Relaxed structures: F-43m AlAs(110) on Fm-3m NaF(100)

4 cells of AlAs(110) on 9 of NaF(100), with [1-11] along [011]; the film is strained by +4.2% and −1.8% in the plane and −0.7% along its normal. The learned potential PET-MAD placed the film on the substrate, for up to three pairs of terminations. DFT then relaxed up to 6 Å on each side of the interface, with the rest of the substrate held and the rest of the film rigid, and the same atoms of each slab alone.

The interface (36 Al, 36 As, 72 F and 72 Na atoms), relaxed in r2SCAN+rVV10:
216
Lattice="-9.6432 0 0 -3.2144 -9.6432 0 0 0 50.4" pbc="T T F"
Na -11.25 -8.039 7.708
Na -8.035 -8.039 7.708
Na -4.821 -8.039 7.708
F -9.641 -6.431 7.672
F -6.427 -6.431 7.672
F -3.212 -6.431 7.672
Na -11.25 -4.824 7.708
Na -8.035 -4.824 7.708
Na -4.821 -4.824 7.708
F -9.641 -3.216 7.672
F -6.427 -3.216 7.672
F -3.212 -3.216 7.672
Na -8.035 -1.61 7.708
Na -4.821 -1.61 7.708
Na -1.607 -1.61 7.708
F -9.641 -0.002 7.672
F -6.427 -0.002 7.672
F -3.212 -0.002 7.672
Na -12.852 -9.64 9.982
Na -9.637 -9.64 9.982
Na -6.423 -9.64 9.982
F -11.243 -8.032 9.988
F -8.028 -8.032 9.988
F -4.814 -8.032 9.988
Na -9.637 -6.426 9.982
Na -6.423 -6.426 9.982
Na -3.209 -6.426 9.982
F -11.243 -4.818 9.988
F -8.028 -4.818 9.988
F -4.814 -4.818 9.988
Na -9.637 -3.212 9.982
Na -6.423 -3.212 9.982
Na -3.209 -3.212 9.982
F -8.028 -1.603 9.988
F -4.814 -1.603 9.988
F -1.6 -1.603 9.988
Na -11.25 -8.036 12.276
Na -8.036 -8.036 12.276
Na -4.822 -8.036 12.276
F -9.643 -6.429 12.276
F -6.429 -6.429 12.276
F -3.214 -6.429 12.276
Na -8.036 -4.822 12.276
Na -4.822 -4.822 12.276
Na -1.607 -4.822 12.276
F -9.643 -3.214 12.276
F -6.429 -3.214 12.276
F -3.214 -3.214 12.276
Na -8.036 -1.607 12.276
Na -4.822 -1.607 12.276
Na -1.607 -1.607 12.276
F -6.429 0 12.276
F -3.214 0 12.276
F 0 0 12.276
F -11.25 -8.036 14.549
F -8.036 -8.036 14.549
F -4.822 -8.036 14.549
Na -9.643 -6.429 14.549
Na -6.429 -6.429 14.549
Na -3.214 -6.429 14.549
F -8.036 -4.822 14.549
F -4.822 -4.822 14.549
F -1.607 -4.822 14.549
Na -9.643 -3.214 14.549
Na -6.429 -3.214 14.549
Na -3.214 -3.214 14.549
F -8.036 -1.607 14.549
F -4.822 -1.607 14.549
F -1.607 -1.607 14.549
Na -6.429 0 14.549
Na -3.214 0 14.549
Na 0 0 14.549
Na -11.25 -8.036 16.822
Na -8.036 -8.036 16.822
Na -4.822 -8.036 16.822
F -9.643 -6.429 16.822
F -6.429 -6.429 16.822
F -3.214 -6.429 16.822
Na -8.036 -4.822 16.822
Na -4.822 -4.822 16.822
Na -1.607 -4.822 16.822
F -9.643 -3.214 16.822
F -6.429 -3.214 16.822
F -3.214 -3.214 16.822
Na -8.036 -1.607 16.822
Na -4.822 -1.607 16.822
Na -1.607 -1.607 16.822
F -6.429 0 16.822
F -3.214 0 16.822
F 0 0 16.822
Na -9.649 -9.638 19.103
Na -3.217 -9.635 19.118
F -11.247 -8.042 19.118
F -8.039 -8.041 19.084
F -4.823 -8.036 19.1
Na -9.652 -6.426 19.121
Na -6.425 -6.426 19.114
Na -3.21 -6.421 19.116
F -11.239 -4.818 19.117
F -8.038 -4.821 19.112
F -4.829 -4.817 19.119
Na -9.648 -3.214 19.12
Na -6.428 -3.222 19.118
Na -3.209 -3.219 19.121
F -8.031 -1.605 19.086
F -4.83 -1.601 19.098
F -1.602 -1.602 19.121
Na -3.206 -0.005 19.108
Na -8.056 -8.041 21.297
Na -8.036 -1.585 21.298
Na -4.82 -1.61 21.349
F -6.455 -9.609 21.418
Na -11.256 -8.029 21.439
Na -4.804 -8.04 21.373
F -9.618 -6.466 21.436
F -6.461 -6.457 21.417
F -3.209 -6.421 21.376
Na -11.227 -4.823 21.431
Na -8.046 -4.833 21.396
Na -4.823 -4.819 21.427
F -9.599 -3.178 21.44
F -3.209 -3.208 21.391
Na -1.6 -1.601 21.434
F -9.618 -0.025 21.438
F -9.653 -9.642 21.466
F -6.464 -3.18 21.455
F -4.923 -7.965 23.546
F -4.858 -1.514 23.493
F -11.219 -8.109 23.643
F -7.991 -4.851 23.568
Na -3.186 -6.438 23.687
F -4.764 -4.832 23.688
F -1.641 -4.784 23.657
F -1.528 -1.643 23.668
Na -6.361 -6.332 23.776
Na -9.677 -3.293 23.793
Na -3.233 -3.178 23.759
Na -3.116 -0.112 23.765
Na -6.284 -3.292 23.891
Na -6.498 -0.048 23.93
Na -3.379 -9.484 24.075
Na -9.772 -6.346 24.151
F -8.276 -1.298 25.04
F -8.317 -8.292 25.128
As -5.407 -1.721 26.546
As -5.419 -8.928 26.572
As -2.236 -6.506 26.589
As -8.671 -4.155 26.573
Al -7.869 -9.003 26.712
Al -7.837 -1.82 26.703
Al -4.528 -6.79 27.227
Al -10.951 -4.364 27.235
Al -11.161 -7.718 28.618
As -8.721 -7.665 28.609
Al -7.998 -5.281 28.633
Al -4.795 -2.788 28.618
As -8.73 -0.445 28.576
Al -1.527 -0.417 28.624
As -5.552 -5.185 28.692
As -2.349 -2.782 28.708
Al -7.969 -8.88 30.629
As -5.517 -8.854 30.637
As -2.3 -6.467 30.619
As -8.74 -4.039 30.638
Al -7.98 -1.642 30.616
Al -4.748 -6.474 30.669
Al -1.538 -4.074 30.672
As -5.536 -1.614 30.652
Al -11.186 -7.673 32.628
As -8.744 -7.645 32.627
Al -7.972 -5.262 32.628
As -5.53 -5.234 32.627
Al -4.757 -2.852 32.628
As -2.315 -2.824 32.627
As -8.744 -0.413 32.627
Al -1.543 -0.441 32.628
Al -7.972 -8.879 34.617
As -5.53 -8.851 34.616
Al -4.757 -6.468 34.617
As -2.315 -6.44 34.616
Al -1.543 -4.057 34.617
As -8.744 -4.029 34.616
Al -7.972 -1.646 34.617
As -5.53 -1.618 34.616
Al -11.186 -7.673 36.606
As -8.744 -7.645 36.605
Al -7.972 -5.262 36.606
As -5.53 -5.234 36.605
Al -4.757 -2.852 36.606
As -2.315 -2.824 36.605
As -8.744 -0.413 36.605
Al -1.543 -0.441 36.606
Al -7.962 -8.89 38.574
As -5.514 -8.87 38.605
Al -4.748 -6.479 38.574
As -2.3 -6.459 38.605
Al -1.534 -4.068 38.574
As -8.729 -4.048 38.605
Al -7.962 -1.658 38.574
As -5.514 -1.637 38.605
As -8.741 -7.635 40.563
As -5.527 -5.224 40.563
As -2.313 -2.813 40.563
As -8.741 -0.402 40.563
Al -11.182 -7.658 40.662
Al -7.967 -5.248 40.662
Al -4.753 -2.837 40.662
Al -1.539 -0.426 40.662
Al -7.713 -9.228 42.079
Al -4.498 -6.817 42.079
Al -10.927 -4.406 42.079
Al -7.713 -1.995 42.079
As -5.421 -8.966 42.752
As -2.206 -6.555 42.752
As -8.635 -4.144 42.752
As -5.421 -1.733 42.752

The strained slab of F-43m AlAs(110) alone (36 Al and 36 As atoms), relaxed in r2SCAN+rVV10:
72
Lattice="-9.6432 0 0 -3.2144 -9.6432 0 0 0 30.24" pbc="T T F"
As -5.425 -8.962 6.986
As -2.212 -6.551 6.985
As -8.64 -4.139 6.986
As -5.425 -1.729 6.984
Al -7.718 -9.224 7.657
Al -4.503 -6.813 7.659
Al -10.933 -4.402 7.657
Al -7.716 -1.99 7.656
Al -11.187 -7.654 9.075
Al -7.973 -5.244 9.076
Al -4.759 -2.833 9.075
Al -1.543 -0.422 9.076
As -8.748 -7.63 9.173
As -5.533 -5.219 9.172
As -2.319 -2.808 9.172
As -8.745 -0.397 9.171
As -5.521 -8.865 11.132
As -2.306 -6.455 11.131
As -8.735 -4.044 11.132
As -5.521 -1.633 11.131
Al -7.97 -8.885 11.162
Al -4.754 -6.474 11.162
Al -1.54 -4.063 11.162
Al -7.969 -1.652 11.162
Al -11.191 -7.67 13.132
As -8.749 -7.642 13.132
Al -7.976 -5.259 13.132
As -5.534 -5.231 13.132
Al -4.762 -2.849 13.132
As -2.32 -2.82 13.132
As -8.749 -0.409 13.132
Al -1.548 -0.438 13.132
Al -7.976 -8.875 15.121
As -5.534 -8.847 15.121
Al -4.762 -6.465 15.121
As -2.32 -6.437 15.121
Al -1.548 -4.054 15.121
As -8.749 -4.026 15.121
Al -7.976 -1.643 15.121
As -5.534 -1.615 15.121
Al -11.191 -7.67 17.11
As -8.749 -7.642 17.11
Al -7.976 -5.259 17.11
As -5.534 -5.231 17.11
Al -4.762 -2.849 17.11
As -2.32 -2.82 17.11
As -8.749 -0.409 17.11
Al -1.548 -0.438 17.11
Al -7.967 -8.887 19.079
As -5.519 -8.867 19.11
Al -4.753 -6.476 19.079
As -2.305 -6.456 19.11
Al -1.538 -4.065 19.079
As -8.734 -4.045 19.11
Al -7.967 -1.654 19.079
As -5.519 -1.634 19.11
As -8.746 -7.631 21.068
As -5.532 -5.221 21.068
As -2.317 -2.81 21.068
As -8.746 -0.399 21.068
Al -11.187 -7.655 21.166
Al -7.972 -5.244 21.166
Al -4.758 -2.834 21.166
Al -1.543 -0.423 21.166
Al -7.717 -9.224 22.584
Al -4.503 -6.814 22.584
Al -10.932 -4.403 22.584
Al -7.717 -1.992 22.584
As -5.425 -8.962 23.256
As -2.211 -6.551 23.256
As -8.64 -4.141 23.256
As -5.425 -1.73 23.256
